Relaxed structures from a DFT study of Co on Ir's site at the 1/2⟨110⟩ edge dislocation in Ir (Fm-3m)

They can include metastable forms and reference structures, such as a clean host or a free molecule. Learned potentials proposed many of the starting structures, and made any amorphous part.

The defect in the dipole's cell (CoIr743, net moment 2.1 μB), relaxed in PBEsol with the first 506 atoms held:
744
Lattice="42.242 0 0 0.0701 26.5451 2.3458 0 0 9.383" pbc="T T T"
Ir 2.668 1.22 0.73
Ir 16.853 1.278 0.72
Ir 5.489 1.352 0.706
Ir 8.315 1.439 0.677
Ir 11.181 1.449 0.669
Ir 14.026 1.4 0.69
Ir 28.224 7.383 0.734
Ir 30.926 7.353 0.733
Ir 33.63 7.372 0.733
Ir 36.332 7.435 0.734
Ir 25.526 7.457 0.736
Ir 39.026 7.532 0.736
Ir 22.84 7.565 0.741
Ir 41.702 7.654 0.747
Ir 39.303 0.955 0.769
Ir 42.103 1.085 0.75
Ir 20.177 7.7 0.76
Ir 2.107 7.796 0.775
Ir 17.555 7.863 0.803
Ir 4.707 7.96 0.83
Ir 7.276 8.044 0.896
Ir 9.841 8.022 0.949
Ir 12.414 8.031 0.931
Ir 14.977 8.009 0.867
Ir 6.8 3.602 1.431
Ir 9.733 3.622 1.377
Ir 12.665 3.618 1.392
Ir 37.836 3.08 1.538
Ir 21.181 3.238 1.515
Ir 40.616 3.198 1.523
Ir 1.162 3.329 1.503
Ir 18.383 3.382 1.49
Ir 3.962 3.468 1.474
Ir 15.565 3.534 1.456
Ir 26.924 9.634 1.507
Ir 29.598 9.582 1.502
Ir 32.273 9.576 1.502
Ir 34.949 9.616 1.505
Ir 24.257 9.728 1.515
Ir 37.622 9.698 1.511
Ir 40.283 9.813 1.522
Ir 0.686 9.95 1.541
Ir 21.604 9.854 1.529
Ir 40.096 16.521 1.542
Ir 35.063 2.984 1.55
Ir 18.97 10.005 1.554
Ir 3.313 10.1 1.57
Ir 5.931 10.223 1.606
Ir 13.737 10.248 1.623
Ir 16.351 10.158 1.589
Ir 8.541 10.271 1.633
Ir 11.137 10.272 1.638
Ir 0.492 16.664 1.564
Ir 3.149 16.787 1.577
Ir 16.514 16.827 1.579
Ir 5.818 16.881 1.584
Ir 8.494 16.936 1.588
Ir 11.169 16.945 1.59
Ir 13.844 16.908 1.586
Ir 8.284 5.759 2.011
Ir 11.192 5.761 1.983
Ir 14.15 5.728 2.069
Ir 17.116 5.632 2.23
Ir 5.264 5.703 2.182
Ir 30.916 5.138 2.314
Ir 25.435 5.249 2.306
Ir 28.178 5.171 2.312
Ir 33.652 5.159 2.313
Ir 36.393 5.227 2.308
Ir 39.138 5.327 2.3
Ir 22.684 5.359 2.296
Ir 41.892 5.447 2.288
Ir 19.923 5.49 2.277
Ir 2.424 5.579 2.26
Ir 36.253 11.873 2.282
Ir 38.904 11.98 2.296
Ir 41.544 12.115 2.315
Ir 20.355 12.164 2.323
Ir 1.937 12.261 2.339
Ir 38.68 18.671 2.3
Ir 41.312 18.822 2.337
Ir 40.864 25.39 2.347
Ir 1.424 25.523 2.329
Ir 4.221 25.648 2.309
Ir 18.241 25.573 2.321
Ir 7.017 25.749 2.291
Ir 15.44 25.696 2.301
Ir 9.823 25.798 2.282
Ir 12.638 25.779 2.285
Ir 17.726 12.317 2.352
Ir 4.569 12.395 2.368
Ir 15.094 12.433 2.383
Ir 7.204 12.476 2.398
Ir 9.835 12.503 2.415
Ir 12.462 12.49 2.409
Ir 1.739 18.95 2.353
Ir 4.428 19.056 2.357
Ir 7.128 19.131 2.358
Ir 15.235 19.091 2.356
Ir 9.832 19.166 2.358
Ir 12.534 19.152 2.358
Ir 38.052 25.254 2.368
Ir 6.901 1.404 3.036
Ir 12.611 1.437 3.022
Ir 9.741 1.451 3.015
Ir 37.904 0.892 3.124
Ir 40.702 1.019 3.105
Ir 1.263 1.153 3.086
Ir 18.266 1.205 3.077
Ir 4.078 1.289 3.065
Ir 15.44 1.345 3.052
Ir 26.874 7.415 3.08
Ir 29.575 7.362 3.079
Ir 32.278 7.357 3.079
Ir 34.981 7.399 3.079
Ir 24.181 7.507 3.083
Ir 37.68 7.48 3.08
Ir 21.505 7.63 3.094
Ir 40.367 7.59 3.086
Ir 0.788 7.722 3.104
Ir 18.86 7.777 3.123
Ir 3.413 7.877 3.145
Ir 37.529 14.145 3.074
Ir 40.161 14.284 3.102
Ir 0.554 14.429 3.126
Ir 19.109 14.479 3.132
Ir 3.196 14.561 3.144
Ir 16.465 14.604 3.149
Ir 0.226 21.094 3.146
Ir 2.979 21.211 3.135
Ir 5.723 21.307 3.128
Ir 13.938 21.339 3.125
Ir 16.682 21.254 3.132
Ir 8.463 21.368 3.123
Ir 11.2 21.38 3.123
Ir 16.264 7.949 3.179
Ir 5.994 8.019 3.209
Ir 13.695 8.034 3.247
Ir 5.849 14.661 3.157
Ir 8.505 14.715 3.168
Ir 11.159 14.723 3.171
Ir 13.813 14.687 3.163
Ir 39.701 20.963 3.17
Ir 8.557 8.041 3.273
Ir 11.129 8.018 3.297
Ir 8.262 3.624 3.741
Ir 11.193 3.619 3.722
Ir 19.783 3.308 3.849
Ir 2.56 3.398 3.836
Ir 5.374 3.54 3.803
Ir 16.979 3.456 3.82
Ir 14.134 3.597 3.773
Ir 28.261 9.602 3.85
Ir 30.936 9.573 3.847
Ir 33.611 9.59 3.849
Ir 36.449 3.028 3.89
Ir 39.225 3.137 3.877
Ir 42.009 3.262 3.859
Ir 25.59 9.676 3.856
Ir 36.286 9.652 3.853
Ir 22.928 9.787 3.867
Ir 38.954 9.752 3.861
Ir 20.285 9.927 3.886
Ir 41.608 9.879 3.876
Ir 2.001 10.024 3.9
Ir 17.659 10.085 3.916
Ir 4.623 10.17 3.934
Ir 38.783 16.446 3.872
Ir 41.413 16.594 3.9
Ir 1.818 16.728 3.917
Ir 4.482 16.838 3.927
Ir 17.845 16.773 3.92
Ir 7.156 16.914 3.933
Ir 9.832 16.946 3.935
Ir 12.507 16.933 3.934
Ir 15.18 16.873 3.929
Ir 40.962 23.214 3.93
Ir 1.507 23.342 3.911
Ir 4.286 23.459 3.897
Ir 7.058 23.548 3.886
Ir 15.374 23.501 3.892
Ir 9.83 23.593 3.882
Ir 12.601 23.575 3.884
Ir 15.043 10.213 3.953
Ir 7.238 10.257 3.968
Ir 9.84 10.274 3.984
Ir 12.435 10.265 3.979
Ir 9.744 5.763 4.33
Ir 6.777 5.737 4.43
Ir 12.648 5.752 4.35
Ir 15.676 5.691 4.517
Ir 24.061 5.301 4.647
Ir 37.765 5.274 4.65
Ir 21.305 5.423 4.634
Ir 40.514 5.385 4.641
Ir 1.031 5.513 4.623
Ir 3.833 5.646 4.58
Ir 18.526 5.561 4.604
Ir 34.925 11.836 4.621
Ir 37.58 11.921 4.634
Ir 5.619 25.703 4.646
Ir 14.04 25.745 4.637
Ir 8.418 25.781 4.63
Ir 11.232 25.798 4.628
Ir 29.547 5.148 4.66
Ir 32.284 5.142 4.66
Ir 26.807 5.205 4.655
Ir 35.022 5.188 4.657
Ir 40.225 12.045 4.651
Ir 0.62 12.187 4.672
Ir 19.04 12.241 4.683
Ir 3.253 12.332 4.699
Ir 5.886 12.443 4.729
Ir 16.41 12.382 4.713
Ir 13.778 12.468 4.744
Ir 39.99 18.75 4.668
Ir 0.401 18.888 4.692
Ir 3.081 19.006 4.701
Ir 16.582 19.046 4.701
Ir 5.777 19.098 4.703
Ir 13.885 19.127 4.703
Ir 8.48 19.154 4.704
Ir 11.183 19.165 4.704
Ir 39.46 25.323 4.703
Ir 42.266 25.457 4.684
Ir 2.823 25.587 4.665
Ir 16.84 25.638 4.656
Ir 8.52 12.495 4.755
Ir 11.148 12.501 4.761
Ir 42.103 1.085 5.442
Ir 2.668 1.22 5.422
Ir 16.853 1.279 5.411
Ir 5.489 1.353 5.398
Ir 8.315 1.439 5.369
Ir 11.181 1.449 5.36
Ir 14.027 1.4 5.381
Ir 28.224 7.383 5.425
Ir 30.926 7.353 5.424
Ir 33.63 7.372 5.425
Ir 36.332 7.435 5.425
Ir 25.526 7.457 5.427
Ir 39.026 7.532 5.428
Ir 22.84 7.565 5.433
Ir 41.702 7.653 5.439
Ir 38.845 14.211 5.434
Ir 39.303 0.955 5.46
Ir 20.177 7.7 5.451
Ir 2.107 7.796 5.467
Ir 17.555 7.863 5.494
Ir 4.706 7.96 5.521
Ir 41.478 14.357 5.46
Ir 1.874 14.498 5.481
Ir 17.789 14.546 5.487
Ir 4.521 14.617 5.497
Ir 7.177 14.694 5.509
Ir 9.832 14.725 5.517
Ir 12.485 14.711 5.514
Ir 15.139 14.652 5.502
Ir 41.089 21.03 5.501
Ir 1.604 21.155 5.486
Ir 4.352 21.263 5.477
Ir 7.094 21.343 5.471
Ir 15.309 21.3 5.474
Ir 9.832 21.38 5.468
Ir 12.568 21.366 5.469
Ir 7.276 8.044 5.588
Ir 9.841 8.022 5.641
Ir 12.414 8.031 5.622
Ir 14.977 8.009 5.559
Ir 15.564 3.534 6.148
Ir 6.8 3.602 6.122
Ir 9.733 3.622 6.068
Ir 12.665 3.618 6.084
Ir 35.063 2.984 6.241
Ir 37.836 3.08 6.229
Ir 21.181 3.238 6.207
Ir 40.616 3.198 6.214
Ir 1.162 3.329 6.194
Ir 18.384 3.381 6.181
Ir 3.962 3.468 6.166
Ir 26.924 9.634 6.198
Ir 29.598 9.582 6.194
Ir 32.273 9.576 6.193
Ir 34.949 9.616 6.197
Ir 24.257 9.728 6.206
Ir 37.622 9.698 6.203
Ir 40.283 9.813 6.213
Ir 0.686 9.95 6.232
Ir 21.604 9.854 6.221
Ir 18.97 10.005 6.245
Ir 40.096 16.521 6.234
Ir 2.897 23.403 6.249
Ir 16.763 23.449 6.244
Ir 5.673 23.508 6.236
Ir 13.988 23.544 6.232
Ir 8.444 23.577 6.229
Ir 11.215 23.592 6.228
Ir 3.313 10.1 6.262
Ir 5.931 10.223 6.298
Ir 13.737 10.248 6.314
Ir 16.351 10.158 6.28
Ir 8.541 10.271 6.324
Ir 11.137 10.272 6.33
Ir 0.492 16.664 6.256
Ir 3.149 16.787 6.269
Ir 16.514 16.827 6.271
Ir 5.818 16.881 6.276
Ir 8.494 16.936 6.28
Ir 11.169 16.945 6.281
Ir 13.844 16.908 6.277
Ir 39.565 23.145 6.288
Ir 0.115 23.28 6.266
Ir 8.284 5.759 6.702
Ir 11.192 5.761 6.675
Ir 14.15 5.728 6.76
Ir 17.116 5.632 6.922
Ir 5.264 5.703 6.873
Ir 30.916 5.138 7.006
Ir 25.435 5.249 6.998
Ir 28.178 5.17 7.004
Ir 33.652 5.159 7.005
Ir 36.393 5.227 7
Ir 39.138 5.327 6.992
Ir 22.684 5.359 6.987
Ir 41.892 5.447 6.98
Ir 19.923 5.49 6.968
Ir 2.424 5.579 6.952
Ir 36.253 11.873 6.973
Ir 38.904 11.98 6.988
Ir 41.544 12.115 7.006
Ir 20.355 12.164 7.015
Ir 1.936 12.261 7.031
Ir 17.726 12.317 7.043
Ir 38.68 18.671 6.992
Ir 41.312 18.822 7.029
Ir 1.739 18.95 7.044
Ir 4.428 19.056 7.048
Ir 7.128 19.131 7.049
Ir 15.235 19.091 7.048
Ir 9.832 19.166 7.05
Ir 12.534 19.152 7.049
Ir 40.864 25.39 7.039
Ir 1.424 25.523 7.02
Ir 4.221 25.648 7.001
Ir 18.241 25.573 7.013
Ir 7.017 25.749 6.983
Ir 15.441 25.696 6.992
Ir 9.823 25.798 6.973
Ir 12.638 25.779 6.977
Ir 4.569 12.395 7.059
Ir 15.094 12.433 7.075
Ir 7.204 12.476 7.089
Ir 9.835 12.503 7.106
Ir 12.462 12.49 7.101
Ir 38.052 25.254 7.06
Ir 15.44 1.345 7.743
Ir 6.901 1.405 7.728
Ir 12.611 1.437 7.714
Ir 9.741 1.451 7.706
Ir 37.904 0.892 7.816
Ir 40.702 1.019 7.797
Ir 1.264 1.153 7.778
Ir 18.266 1.205 7.769
Ir 4.078 1.289 7.756
Ir 26.874 7.415 7.772
Ir 29.575 7.362 7.77
Ir 32.278 7.357 7.77
Ir 34.981 7.399 7.771
Ir 24.181 7.507 7.775
Ir 37.68 7.48 7.772
Ir 21.505 7.63 7.786
Ir 40.367 7.59 7.777
Ir 0.788 7.722 7.796
Ir 18.86 7.777 7.815
Ir 3.413 7.877 7.837
Ir 37.529 14.145 7.766
Ir 40.161 14.284 7.794
Ir 0.554 14.429 7.817
Ir 19.109 14.479 7.824
Ir 3.196 14.561 7.835
Ir 16.465 14.604 7.841
Ir 5.849 14.661 7.849
Ir 0.226 21.094 7.838
Ir 2.979 21.211 7.827
Ir 5.723 21.307 7.819
Ir 13.938 21.339 7.817
Ir 16.682 21.254 7.824
Ir 8.463 21.368 7.815
Ir 11.2 21.38 7.814
Ir 16.264 7.949 7.87
Ir 5.994 8.019 7.9
Ir 13.695 8.034 7.938
Ir 8.505 14.715 7.86
Ir 11.159 14.723 7.863
Ir 13.813 14.687 7.855
Ir 39.701 20.963 7.862
Ir 8.558 8.041 7.964
Ir 11.129 8.018 7.988
Ir 8.262 3.625 8.433
Ir 11.194 3.619 8.413
Ir 19.783 3.308 8.541
Ir 2.56 3.398 8.527
Ir 5.374 3.54 8.494
Ir 16.979 3.456 8.511
Ir 14.134 3.597 8.465
Ir 28.261 9.602 8.542
Ir 30.935 9.573 8.539
Ir 33.611 9.59 8.54
Ir 25.59 9.676 8.547
Ir 36.286 9.652 8.545
Ir 36.449 3.028 8.582
Ir 39.225 3.137 8.568
Ir 42.009 3.262 8.551
Ir 22.928 9.787 8.558
Ir 38.954 9.752 8.553
Ir 20.285 9.927 8.577
Ir 41.608 9.879 8.567
Ir 2.001 10.024 8.591
Ir 17.659 10.085 8.608
Ir 4.623 10.17 8.625
Ir 15.043 10.213 8.644
Ir 38.783 16.446 8.564
Ir 41.413 16.594 8.592
Ir 1.818 16.728 8.609
Ir 4.482 16.838 8.619
Ir 17.845 16.773 8.612
Ir 7.156 16.914 8.624
Ir 9.832 16.946 8.627
Ir 12.507 16.933 8.625
Ir 15.18 16.873 8.62
Ir 40.962 23.214 8.622
Ir 1.507 23.342 8.603
Ir 4.286 23.459 8.588
Ir 7.058 23.548 8.577
Ir 15.374 23.501 8.583
Ir 9.83 23.593 8.574
Ir 12.601 23.575 8.575
Ir 7.238 10.257 8.659
Ir 9.84 10.274 8.675
Ir 12.435 10.265 8.671
Ir 9.744 5.764 9.022
Ir 12.648 5.752 9.041
Ir 6.776 5.737 9.122
Ir 15.676 5.691 9.209
Ir 26.807 5.205 9.347
Ir 35.022 5.188 9.348
Ir 24.061 5.301 9.339
Ir 37.765 5.274 9.342
Ir 21.305 5.423 9.326
Ir 40.515 5.385 9.332
Ir 1.031 5.513 9.315
Ir 3.833 5.646 9.271
Ir 18.526 5.561 9.295
Ir 34.925 11.836 9.313
Ir 37.58 11.921 9.326
Ir 40.225 12.045 9.342
Ir 16.84 25.638 9.348
Ir 5.619 25.703 9.337
Ir 14.04 25.745 9.329
Ir 8.418 25.781 9.322
Ir 11.232 25.798 9.319
Ir 29.547 5.148 9.351
Ir 32.284 5.142 9.352
Ir 0.62 12.187 9.363
Ir 19.04 12.241 9.374
Ir 3.253 12.332 9.39
Ir 5.886 12.443 9.421
Ir 16.41 12.382 9.404
Ir 8.52 12.495 9.446
Ir 13.777 12.468 9.436
Ir 39.99 18.75 9.36
Ir 0.401 18.888 9.384
Ir 3.081 19.006 9.393
Ir 16.582 19.046 9.392
Ir 5.777 19.098 9.395
Ir 13.885 19.127 9.395
Ir 8.48 19.154 9.395
Ir 11.183 19.165 9.395
Ir 39.46 25.323 9.395
Ir 42.266 25.457 9.375
Ir 2.823 25.587 9.356
Ir 11.148 12.501 9.452
Ir 38.845 14.211 10.126
Ir 41.478 14.357 10.152
Ir 1.874 14.498 10.172
Ir 17.789 14.546 10.179
Ir 4.521 14.617 10.188
Ir 7.177 14.694 10.201
Ir 9.832 14.725 10.209
Ir 12.485 14.711 10.206
Ir 15.139 14.652 10.194
Ir 41.089 21.03 10.192
Ir 1.604 21.155 10.178
Ir 4.352 21.263 10.168
Ir 7.094 21.343 10.162
Ir 15.309 21.3 10.166
Ir 9.832 21.38 10.16
Ir 12.568 21.366 10.161
Ir 2.897 23.403 10.941
Ir 16.763 23.449 10.936
Ir 5.673 23.508 10.928
Ir 13.988 23.544 10.924
Ir 8.444 23.577 10.92
Ir 11.215 23.592 10.92
Ir 39.565 23.145 10.979
Ir 0.115 23.28 10.957
Ir 19.676 1.132 0.742
Ir 30.897 0.717 0.809
Ir 33.709 0.747 0.805
Ir 28.087 0.759 0.803
Ir 36.507 0.835 0.788
Ir 25.288 0.858 0.783
Ir 22.486 0.989 0.763
Ir 26.748 3.001 1.548
Ir 23.97 3.107 1.533
Ir 27.051 16.3 1.478
Ir 29.652 16.266 1.457
Ir 32.248 16.253 1.455
Ir 34.855 16.274 1.474
Ir 24.435 16.411 1.513
Ir 37.472 16.373 1.509
Ir 21.811 16.566 1.546
Ir 29.521 2.936 1.555
Ir 32.291 2.929 1.555
Ir 19.172 16.71 1.567
Ir 30.952 18.516 2.136
Ir 28.376 18.536 2.185
Ir 33.526 18.475 2.173
Ir 36.092 18.517 2.241
Ir 25.821 18.553 2.249
Ir 28.289 11.825 2.271
Ir 30.941 11.798 2.265
Ir 33.596 11.812 2.27
Ir 25.636 11.9 2.284
Ir 22.99 12.018 2.301
Ir 23.233 18.717 2.303
Ir 20.596 18.867 2.338
Ir 21.05 25.433 2.341
Ir 17.925 18.994 2.352
Ir 26.697 25.148 2.393
Ir 29.521 25.074 2.419
Ir 32.399 25.068 2.421
Ir 35.23 25.132 2.395
Ir 23.87 25.284 2.364
Ir 29.634 14.03 3.025
Ir 32.261 14.022 3.023
Ir 27.004 14.078 3.047
Ir 34.893 14.054 3.044
Ir 26.687 0.802 3.139
Ir 35.11 0.786 3.144
Ir 23.893 0.915 3.117
Ir 21.081 1.061 3.099
Ir 24.372 14.18 3.078
Ir 21.742 14.33 3.108
Ir 19.436 21.14 3.142
Ir 29.49 0.729 3.154
Ir 32.299 0.717 3.152
Ir 36.873 20.836 3.234
Ir 25 20.858 3.223
Ir 22.194 21.005 3.165
Co 28.036 20.782 3.397
Ir 33.896 20.764 3.404
Ir 30.964 20.763 3.462
Ir 25.744 16.344 3.84
Ir 28.354 16.284 3.807
Ir 30.95 16.254 3.798
Ir 33.549 16.255 3.807
Ir 36.163 16.313 3.837
Ir 30.906 2.924 3.901
Ir 33.675 2.948 3.898
Ir 25.36 3.049 3.887
Ir 28.134 2.961 3.898
Ir 22.579 3.168 3.87
Ir 23.125 16.488 3.876
Ir 20.494 16.641 3.903
Ir 20.945 23.258 3.925
Ir 18.155 23.39 3.906
Ir 26.602 22.927 3.984
Ir 29.453 22.875 4.04
Ir 35.338 22.94 3.996
Ir 23.746 23.107 3.952
Ir 38.166 23.076 3.957
Ir 32.435 22.891 4.059
Ir 27.106 18.518 4.545
Ir 29.669 18.515 4.485
Ir 32.244 18.498 4.493
Ir 29.615 11.805 4.612
Ir 32.269 11.798 4.612
Ir 26.962 11.856 4.623
Ir 24.311 11.953 4.638
Ir 34.808 18.479 4.553
Ir 24.532 18.623 4.622
Ir 37.381 18.587 4.618
Ir 21.671 12.088 4.657
Ir 21.92 18.795 4.671
Ir 19.263 18.933 4.692
Ir 25.282 25.207 4.717
Ir 36.642 25.189 4.726
Ir 22.455 25.361 4.697
Ir 19.645 25.504 4.677
Ir 28.107 25.099 4.753
Ir 30.96 25.059 4.765
Ir 33.82 25.091 4.757
Ir 19.676 1.132 5.434
Ir 28.32 14.047 5.377
Ir 30.947 14.02 5.367
Ir 33.576 14.032 5.377
Ir 25.687 14.119 5.408
Ir 36.211 14.092 5.405
Ir 23.057 14.252 5.439
Ir 30.9 0.72 5.503
Ir 33.708 0.746 5.495
Ir 28.087 0.755 5.497
Ir 36.507 0.835 5.48
Ir 25.287 0.858 5.476
Ir 22.487 0.989 5.454
Ir 20.426 14.405 5.467
Ir 23.605 20.932 5.532
Ir 38.299 20.896 5.538
Ir 20.812 21.075 5.497
Ir 18.058 21.2 5.483
Ir 26.561 20.815 5.648
Ir 35.41 20.792 5.659
Ir 29.479 20.761 5.782
Ir 32.396 20.756 5.802
Ir 32.249 16.249 6.145
Ir 29.654 16.259 6.145
Ir 29.52 2.936 6.246
Ir 32.292 2.93 6.246
Ir 26.748 3.001 6.239
Ir 23.97 3.107 6.225
Ir 27.051 16.296 6.166
Ir 34.855 16.273 6.166
Ir 24.435 16.407 6.204
Ir 37.472 16.373 6.2
Ir 21.812 16.566 6.237
Ir 19.172 16.71 6.258
Ir 25.162 23.024 6.304
Ir 36.761 23.006 6.32
Ir 22.347 23.185 6.282
Ir 19.548 23.327 6.261
Ir 28.029 22.913 6.368
Ir 30.94 22.893 6.398
Ir 33.895 22.895 6.376
Ir 30.955 18.51 6.825
Ir 25.822 18.547 6.931
Ir 28.385 18.489 6.865
Ir 33.526 18.476 6.865
Ir 36.093 18.518 6.932
Ir 28.289 11.826 6.962
Ir 30.942 11.797 6.956
Ir 33.596 11.812 6.962
Ir 25.636 11.9 6.976
Ir 22.99 12.017 6.992
Ir 23.234 18.714 6.995
Ir 20.596 18.867 7.03
Ir 17.925 18.994 7.044
Ir 21.05 25.433 7.032
Ir 26.692 25.149 7.081
Ir 29.532 25.077 7.111
Ir 32.393 25.064 7.11
Ir 35.231 25.132 7.087
Ir 23.872 25.282 7.054
Ir 29.634 14.03 7.716
Ir 32.26 14.022 7.715
Ir 27.004 14.08 7.736
Ir 34.893 14.054 7.736
Ir 29.49 0.731 7.846
Ir 32.305 0.725 7.848
Ir 26.687 0.804 7.832
Ir 35.109 0.785 7.834
Ir 23.888 0.921 7.811
Ir 21.082 1.06 7.79
Ir 24.371 14.179 7.77
Ir 21.742 14.329 7.8
Ir 19.436 21.14 7.834
Ir 36.881 20.835 7.924
Ir 25.014 20.861 7.901
Ir 22.199 21.005 7.858
Ir 28.04 20.78 8.1
Ir 33.877 20.766 8.104
Ir 30.953 20.758 8.153
Ir 25.743 16.343 8.532
Ir 28.355 16.27 8.502
Ir 30.951 16.255 8.49
Ir 33.55 16.254 8.499
Ir 36.163 16.313 8.528
Ir 30.906 2.925 8.592
Ir 28.134 2.963 8.59
Ir 33.678 2.951 8.591
Ir 25.36 3.051 8.578
Ir 22.577 3.17 8.562
Ir 23.125 16.487 8.568
Ir 20.495 16.642 8.595
Ir 23.75 23.11 8.644
Ir 38.167 23.076 8.649
Ir 20.945 23.258 8.616
Ir 18.154 23.39 8.597
Ir 26.572 22.949 8.68
Ir 32.413 22.895 8.75
Ir 35.34 22.937 8.687
Ir 29.497 22.901 8.752
Ir 27.102 18.5 9.246
Ir 29.665 18.51 9.188
Ir 32.244 18.494 9.185
Ir 34.808 18.479 9.243
Ir 29.615 11.806 9.304
Ir 32.268 11.8 9.304
Ir 26.962 11.857 9.314
Ir 24.312 11.955 9.33
Ir 21.671 12.088 9.348
Ir 24.531 18.622 9.314
Ir 37.381 18.588 9.31
Ir 21.92 18.795 9.362
Ir 19.263 18.933 9.384
Ir 28.104 25.1 9.442
Ir 33.817 25.089 9.446
Ir 25.284 25.211 9.413
Ir 36.641 25.188 9.417
Ir 22.457 25.36 9.389
Ir 19.645 25.504 9.368
Ir 30.962 25.069 9.465
Ir 28.319 14.047 10.072
Ir 30.945 14.028 10.06
Ir 33.575 14.032 10.069
Ir 25.688 14.123 10.1
Ir 36.211 14.092 10.096
Ir 23.056 14.252 10.131
Ir 20.426 14.405 10.158
Ir 23.614 20.934 10.219
Ir 38.298 20.897 10.231
Ir 20.813 21.075 10.187
Ir 18.057 21.2 10.174
Ir 35.41 20.792 10.346
Ir 26.51 20.805 10.355
Ir 29.501 20.764 10.514
Ir 32.393 20.758 10.487
Ir 25.172 23.026 11.013
Ir 36.76 23.006 11.011
Ir 22.348 23.184 10.973
Ir 19.548 23.326 10.952
Ir 28.017 22.897 11.066
Ir 30.943 22.898 11.116
Ir 33.894 22.895 11.064
